Relaxed point defects in CaSnN2 (Pna21)

Each is one defect in a periodic cell, named by the atoms that it adds and removes. Nearby atoms may have rearranged, and its site needn't be the most stable one. Unless it was free, the lattice is the bulk crystal's, which may come from another functional.

Sn in place of one N atom (Ca16N31Sn17, charge +7), loosely relaxed in r2SCAN+rVV10:
64
Lattice="0 0 11.0977 -6.0576 -7.7619 5.5489 6.0576 -7.7619 5.5489" pbc="T T T"
N 0.658 -2.532 2.265
Sn -0.508 -1.217 3.145
N -3.317 -6.564 4.787
N -0.365 -4.937 5.069
N -0.345 -0.773 5.099
N 2.675 -6.617 5.181
Sn -2.416 -4.805 5.399
Sn 0.473 -6.733 5.583
Sn 3.381 -4.683 5.636
Ca 0.597 -2.88 5.694
Sn 4.458 -7.338 6.154
N -2.717 -4.804 7.425
N 0.273 -6.951 7.596
N 3.772 -8.531 7.742
N 3.215 -4.661 7.672
N -2.372 -8.852 7.776
N 0.589 -10.516 7.866
N 0.559 -2.69 8.077
Sn 2.586 -10.666 8.238
Ca -0.471 -4.817 8.197
Sn -3.39 -10.537 8.306
Sn -0.384 -8.729 8.331
Ca -3.319 -6.829 8.357
Sn -0.589 -1.048 8.377
Ca 2.369 -6.698 8.523
N 2.886 -10.766 10.266
N -3.271 -10.744 10.366
N -0.178 -8.603 10.374
N -0.584 -4.994 10.546
N -0.335 -0.634 10.48
N -3.571 -6.709 10.811
Ca 0.534 -10.754 10.88
N 2.365 -6.636 10.875
Sn -2.574 -4.855 11.039
Ca 0.462 -2.865 10.957
Ca -2.395 -8.76 11.109
Sn 0.313 -6.76 11.123
Ca 3.373 -8.698 11.207
Sn 3.327 -4.869 11.184
N -0.577 -13.248 11.316
N -2.534 -4.501 13.069
N 0.542 -10.556 13.223
N 0.072 -6.917 13.168
N 3.172 -4.635 13.247
N -2.372 -8.962 13.513
Ca -3.06 -6.758 13.504
N 3.438 -8.959 13.612
Sn 2.518 -10.887 13.705
Ca 2.399 -6.744 13.678
Ca -0.548 -12.51 13.809
Sn -0.345 -8.796 13.824
Ca -0.304 -4.722 13.762
Sn -3.453 -10.611 14.01
N 2.393 -11.17 15.742
Ca 2.512 -8.97 15.938
N 0.092 -8.582 15.87
N -3.254 -10.795 16.049
N -0.676 -12.91 16.401
Ca -2.359 -8.665 16.464
Ca 0.256 -10.813 16.578
Sn 0.494 -14.526 16.846
Ca -0.626 -12.529 19.035
N 0.353 -14.714 19.057
Sn 0.776 -14.414 21.216

Sn in place of one N atom (Ca16N31Sn17, charge -1), loosely relaxed in r2SCAN+rVV10:
64
Lattice="0 0 11.0977 -6.0576 -7.7619 5.5489 6.0576 -7.7619 5.5489" pbc="T T T"
N 0.585 -2.722 2.324
Sn -0.397 -0.983 2.747
N -0.325 -0.722 4.812
N -0.551 -4.957 4.968
N 2.389 -6.631 5.12
N -3.582 -6.471 5.239
Sn 0.352 -6.724 5.508
Sn 3.435 -4.868 5.531
Ca 0.474 -2.878 5.45
Sn -2.525 -4.718 5.577
N 0.171 -6.951 7.548
N 3.102 -4.772 7.581
N -2.374 -4.585 7.626
N 3.667 -8.852 7.737
N 0.595 -10.499 7.827
N -2.521 -8.897 7.765
N 0.64 -2.697 7.829
Ca 2.361 -6.944 8.111
Ca -3.454 -6.659 8.11
Sn 2.685 -10.611 8.179
Sn -0.513 -8.737 8.186
Ca -0.24 -4.815 8.286
Sn -3.474 -10.621 8.367
Sn -0.253 -0.933 8.379
N 2.817 -10.772 10.244
N -0.33 -8.555 10.248
N -0.733 -12.914 10.301
N -3.305 -10.796 10.421
Ca 0.451 -10.77 10.356
N -0.07 -0.757 10.432
N 2.451 -6.656 10.545
N -3.563 -6.6 10.531
N -0.5 -5.039 10.657
Ca 0.47 -2.917 11.032
Sn 0.43 -14.405 11.114
Ca -2.505 -8.693 11.102
Ca 3.504 -8.718 11.105
Sn 0.424 -6.844 11.063
Sn -2.526 -4.882 11.067
Sn 3.327 -4.89 11.203
N 0.231 -6.954 13.123
N -2.687 -4.659 13.111
N 0.315 -14.729 13.15
Sn 0.347 -11.065 13.193
N 3.128 -4.71 13.232
N -2.628 -8.779 13.545
N 3.778 -8.788 13.529
Ca -0.432 -4.812 13.712
Sn -3.414 -10.666 13.869
Sn 2.856 -10.625 13.938
Sn -0.552 -8.691 13.907
Ca 2.467 -6.844 13.86
Ca -3.455 -6.665 13.942
Ca -1.032 -13.286 14.261
N -3.348 -10.901 15.933
N 2.948 -10.78 16.029
N -0.4 -8.505 15.982
Ca 0.531 -10.687 16.417
Ca 3.667 -8.623 16.45
N -0.643 -12.826 16.533
Ca -2.686 -8.699 16.478
Sn 0.532 -14.561 16.712
N 0.466 -14.713 18.743
Ca -0.564 -12.653 19.054

Sn in place of one N atom (Ca16N31Sn17, charge +2, atomic moments summing to 0.6 μB), loosely relaxed in r2SCAN+rVV10:
64
Lattice="0 0 11.0977 -6.0576 -7.7619 5.5489 6.0576 -7.7619 5.5489" pbc="T T T"
N 0.645 -2.714 2.272
Sn -0.348 -0.999 2.64
N -0.36 -0.579 4.728
N -0.581 -4.914 4.946
N -3.544 -6.546 5.104
N 2.405 -6.596 5.213
Sn 0.303 -6.72 5.381
Ca 0.433 -2.813 5.439
Sn -2.573 -4.753 5.519
Sn 3.409 -4.825 5.483
N 0.029 -6.872 7.43
N 3.568 -4.725 7.606
N -2.709 -4.549 7.563
N -2.504 -8.861 7.804
N 3.657 -8.734 7.804
N 0.589 -10.433 7.94
Ca 2.241 -6.822 7.859
N 0.717 -2.777 7.856
Sn 2.68 -10.536 8.244
Sn -0.502 -8.658 8.235
Ca -3.513 -6.684 8.189
Ca -0.523 -4.75 8.236
Sn -3.429 -10.587 8.392
Sn -0.273 -1.011 8.361
Ca 4.582 -6.364 9.24
N 2.826 -10.735 10.304
N -0.256 -8.419 10.276
N -0.217 -0.792 10.431
N -3.332 -10.762 10.456
N 2.509 -6.5 10.468
Ca 0.553 -10.532 10.561
N -3.512 -6.594 10.616
N -0.541 -4.934 10.622
N -0.544 -12.687 10.714
Sn 0.507 -14.525 11.008
Sn 0.474 -6.683 11.044
Sn -2.573 -4.791 11.045
Ca 0.575 -2.904 10.96
Ca -2.449 -8.663 11.073
Ca 3.479 -8.677 11.114
Sn 3.403 -4.781 11.317
Sn -0.257 -12.238 12.998
N 0.203 -14.571 13.094
N 0.292 -6.929 13.095
N -2.719 -4.564 13.097
N 3.279 -4.688 13.362
N -2.42 -8.882 13.472
N 3.767 -8.817 13.482
Sn -0.293 -8.85 13.7
Ca -0.447 -4.78 13.666
Sn 2.547 -10.526 13.797
Ca -3.292 -6.724 13.823
Sn -3.319 -10.68 13.895
Ca 2.494 -6.838 13.889
N -0.208 -8.571 15.796
N 2.703 -10.811 15.87
N -3.218 -10.823 15.97
Ca 3.551 -8.712 16.44
N -0.588 -12.834 16.52
Ca -2.473 -8.67 16.467
Ca 0.468 -10.698 16.551
Sn 0.615 -14.546 16.818
N 0.508 -14.742 18.856
Ca -0.423 -12.62 19.233

Sn in place of one N atom (Ca16N31Sn17, charge +4, atomic moments summing to 0.7 μB), loosely relaxed in r2SCAN+rVV10:
64
Lattice="0 0 11.0977 -6.0576 -7.7619 5.5489 6.0576 -7.7619 5.5489" pbc="T T T"
N 0.483 -2.652 2.395
Sn -0.491 -0.856 2.776
N -0.271 -0.675 4.868
N 2.384 -6.623 5.017
N -3.754 -6.676 5.141
N -0.621 -4.981 5.166
Ca 0.479 -2.853 5.26
Sn 3.378 -4.877 5.468
Sn -2.65 -4.843 5.455
Sn 0.389 -6.775 5.552
Sn -4.082 -6.962 7.291
N 3.362 -4.711 7.539
N 0.163 -6.91 7.626
N -2.872 -4.972 7.57
N 0.681 -2.689 7.621
N -2.596 -8.677 7.709
N 0.577 -10.502 7.777
Ca -0.426 -4.674 7.934
N 3.525 -8.833 7.962
Sn -0.433 -8.79 8.17
Sn -0.503 -1.161 8.245
Sn -3.529 -10.545 8.263
Ca 2.444 -6.76 8.263
Sn 2.568 -10.606 8.4
Ca -2.048 -6.677 9.24
N -0.576 -8.45 10.248
N -3.302 -10.827 10.298
N -0.378 -0.89 10.336
N -0.65 -12.749 10.527
N 2.572 -10.851 10.455
N -0.703 -5.092 10.468
N 2.39 -6.678 10.664
Ca 3.49 -8.735 10.937
Ca 0.314 -10.629 10.998
Sn 0.384 -6.8 11.102
N -3.563 -6.594 11.075
Sn 3.354 -4.904 11.09
Ca 0.394 -2.974 11.063
Ca -2.695 -8.851 11.249
Sn -2.599 -4.725 11.314
N 0.239 -7.003 13.145
N 3.129 -4.627 13.131
N 3.565 -9.088 13.306
N -2.619 -4.584 13.353
N 0.522 -10.614 13.451
N -2.435 -8.942 13.599
Ca -3.391 -6.786 13.635
Ca 2.545 -6.877 13.709
Ca -0.491 -12.698 13.783
Sn 2.548 -10.812 13.857
Sn -3.45 -10.734 13.858
Sn -0.385 -8.793 13.902
Ca -0.351 -4.849 13.875
N -3.451 -10.931 15.901
N 2.735 -10.854 15.921
N -0.263 -8.57 15.959
N -0.638 -12.798 16.268
Ca -2.546 -8.824 16.28
Ca 0.48 -10.708 16.466
Ca 3.431 -8.71 16.612
Sn 0.433 -14.481 16.789
N 0.212 -14.718 18.991
Ca -0.661 -12.449 19.145
Sn 0.247 -14.506 21.271

Sn in place of one N atom (Ca16N31Sn17, charge +6, atomic moments summing to 0.6 μB), loosely relaxed in r2SCAN+rVV10:
64
Lattice="0 0 11.0977 -6.0576 -7.7619 5.5489 6.0576 -7.7619 5.5489" pbc="T T T"
N 0.623 -2.54 2.339
Sn -0.383 -0.952 3.045
N -3.351 -6.615 4.822
N -0.392 -4.974 5.066
N -0.352 -0.747 5.081
N 2.694 -6.622 5.217
Sn -2.444 -4.841 5.406
Sn 0.495 -6.745 5.589
Sn 3.384 -4.682 5.627
Ca 0.538 -2.875 5.596
Sn 4.501 -7.321 6.264
N -2.73 -4.823 7.44
N 0.272 -6.948 7.603
N 3.247 -4.675 7.674
N -2.377 -8.853 7.786
N 3.701 -8.666 7.776
N 0.604 -10.51 7.892
N 0.562 -2.696 8.018
Sn 2.633 -10.609 8.248
Ca -0.487 -4.82 8.207
Sn -3.414 -10.538 8.306
Sn -0.385 -8.732 8.335
Ca -3.396 -6.847 8.328
Sn -0.59 -1.062 8.355
Ca 2.366 -6.716 8.519
N 2.842 -10.815 10.296
N -3.288 -10.743 10.371
N -0.182 -8.587 10.381
N -0.402 -0.636 10.47
N -0.573 -4.975 10.575
N -3.579 -6.707 10.801
Ca 0.521 -10.759 10.872
N 2.38 -6.631 10.871
Ca 0.453 -2.843 11.005
Ca -2.404 -8.754 11.098
Ca 3.385 -8.718 11.146
Sn 0.324 -6.749 11.131
Sn -2.574 -4.867 11.057
N -0.582 -13.194 11.239
Sn 3.338 -4.856 11.182
N -2.595 -4.53 13.089
N 0.54 -10.566 13.226
N 0.086 -6.913 13.176
N 3.188 -4.629 13.245
N -2.36 -8.973 13.506
Ca -3.09 -6.776 13.523
N 3.442 -8.961 13.568
Sn 2.519 -10.883 13.693
Ca 2.409 -6.743 13.674
Ca -0.521 -12.538 13.806
Sn -0.331 -8.799 13.826
Ca -0.357 -4.708 13.764
Sn -3.455 -10.623 13.993
N 2.447 -11.156 15.734
Ca 2.621 -8.963 15.943
N 0.132 -8.594 15.867
N -3.283 -10.792 16.039
N -0.662 -12.88 16.409
Ca -2.333 -8.685 16.47
Ca 0.331 -10.807 16.594
Sn 0.485 -14.522 16.849
Ca -0.608 -12.509 19.048
N 0.346 -14.72 19.057
Sn 0.74 -14.432 21.21

Sn in place of one Ca atom (Ca15N32Sn17, charge +2), relaxed in r2SCAN+rVV10:
64
Lattice="0 0 11.0977 -6.0576 -7.7619 5.5489 6.0576 -7.7619 5.5489" pbc="T T T"
N 0.567 -2.721 2.364
Sn -0.44 -0.948 2.756
N -0.358 -0.698 4.819
N -0.592 -5.122 5.026
N -3.622 -6.645 5.116
N 2.459 -6.632 5.064
Ca 0.434 -2.911 5.36
Sn 0.465 -6.829 5.536
Sn -2.602 -4.892 5.529
Sn 3.442 -4.852 5.536
N 0.642 -10.46 7.623
N 0.312 -6.983 7.577
N -2.699 -4.671 7.599
N 3.32 -4.666 7.599
N -2.424 -8.908 7.815
N 3.616 -8.915 7.78
N 0.586 -2.715 7.765
Ca -3.523 -6.811 8.146
Ca 2.586 -6.807 8.197
Ca -0.429 -4.829 8.194
Sn 2.676 -10.669 8.281
Sn -3.459 -10.63 8.339
Sn -0.426 -8.73 8.291
Sn -0.417 -0.984 8.286
N 2.743 -10.865 10.336
N -0.217 -8.578 10.341
N -0.294 -0.798 10.348
N -3.328 -10.821 10.395
N -0.607 -12.782 10.57
N -3.622 -6.628 10.562
N 2.488 -6.561 10.615
N -0.593 -5.002 10.62
Ca 0.485 -10.725 10.979
Ca -2.517 -8.707 10.995
Ca 3.465 -8.703 11.013
Ca 0.479 -2.895 11.039
Sn 0.393 -14.531 11.073
Sn 0.451 -6.765 11.071
Sn -2.615 -4.914 11.08
Sn 3.429 -4.774 11.1
N 0.243 -14.688 13.136
N 0.314 -7.005 13.14
N -2.751 -4.71 13.125
N 3.303 -4.641 13.147
N 0.595 -10.535 13.321
N -2.424 -8.882 13.427
N 3.598 -8.918 13.448
Ca -0.465 -4.868 13.735
Ca -0.49 -12.569 13.779
Sn 2.588 -10.673 13.811
Sn -3.469 -10.641 13.828
Sn -0.396 -8.805 13.802
Ca -3.536 -6.812 13.809
Ca 2.581 -6.785 13.759
N 2.518 -10.908 15.932
N -3.361 -10.807 15.893
N -0.147 -8.787 15.924
N -0.489 -12.532 16.274
Ca -2.514 -8.737 16.505
Ca 3.5 -8.724 16.475
Sn 0.446 -14.493 16.64
Sn 0.552 -10.675 16.61
N 0.254 -14.691 18.681
Ca -0.49 -12.572 19.285

Sn in place of one Ca atom (Ca15N32Sn17, charge +1, atomic moments summing to 0.7 μB), relaxed in r2SCAN+rVV10:
64
Lattice="0 0 11.0977 -6.0576 -7.7619 5.5489 6.0576 -7.7619 5.5489" pbc="T T T"
N 0.58 -2.728 2.352
Sn -0.434 -0.959 2.754
N -0.347 -0.754 4.817
N -0.592 -5.059 5.044
N -3.609 -6.647 5.116
N 2.469 -6.612 5.073
Ca 0.467 -2.914 5.374
Sn 0.459 -6.782 5.527
Sn -2.607 -4.879 5.536
Sn 3.468 -4.847 5.531
N 0.312 -6.961 7.578
N -2.721 -4.671 7.606
N 3.342 -4.661 7.595
N 0.64 -10.458 7.658
N -2.424 -8.904 7.804
N 3.622 -8.913 7.776
N 0.592 -2.725 7.777
Ca -3.518 -6.816 8.161
Ca 2.586 -6.801 8.191
Ca -0.451 -4.822 8.199
Sn 2.662 -10.66 8.287
Sn -3.444 -10.636 8.324
Sn -0.421 -8.722 8.282
Sn -0.416 -0.995 8.301
N 2.736 -10.855 10.344
N -0.24 -8.564 10.335
N -3.303 -10.819 10.383
N -0.301 -0.804 10.363
N -0.586 -12.789 10.552
N -3.616 -6.643 10.579
N 2.469 -6.585 10.612
N -0.613 -4.994 10.617
Ca 0.477 -10.711 10.945
Ca -2.514 -8.709 11.006
Ca 3.476 -8.71 11.02
Ca 0.475 -2.905 11.039
Sn 0.405 -14.537 11.076
Sn 0.435 -6.756 11.062
Sn -2.637 -4.901 11.08
Sn 3.44 -4.808 11.087
N 0.253 -14.692 13.142
N 0.303 -6.985 13.13
N -2.752 -4.702 13.132
N 3.307 -4.655 13.142
N 0.594 -10.511 13.282
N -2.424 -8.887 13.431
N 3.598 -8.913 13.456
Ca -0.473 -4.857 13.745
Ca -0.47 -12.56 13.787
Sn 2.573 -10.667 13.825
Sn -3.46 -10.648 13.841
Sn -0.391 -8.784 13.815
Ca -3.523 -6.812 13.804
Ca 2.563 -6.784 13.764
N 2.508 -10.898 15.938
N -3.371 -10.828 15.903
N -0.139 -8.694 15.913
N -0.511 -12.645 16.256
Ca -2.495 -8.751 16.495
Ca 3.483 -8.725 16.473
Sn 0.437 -14.537 16.638
Sn 0.484 -10.675 16.599
N 0.276 -14.72 18.691
Ca -0.479 -12.586 19.256
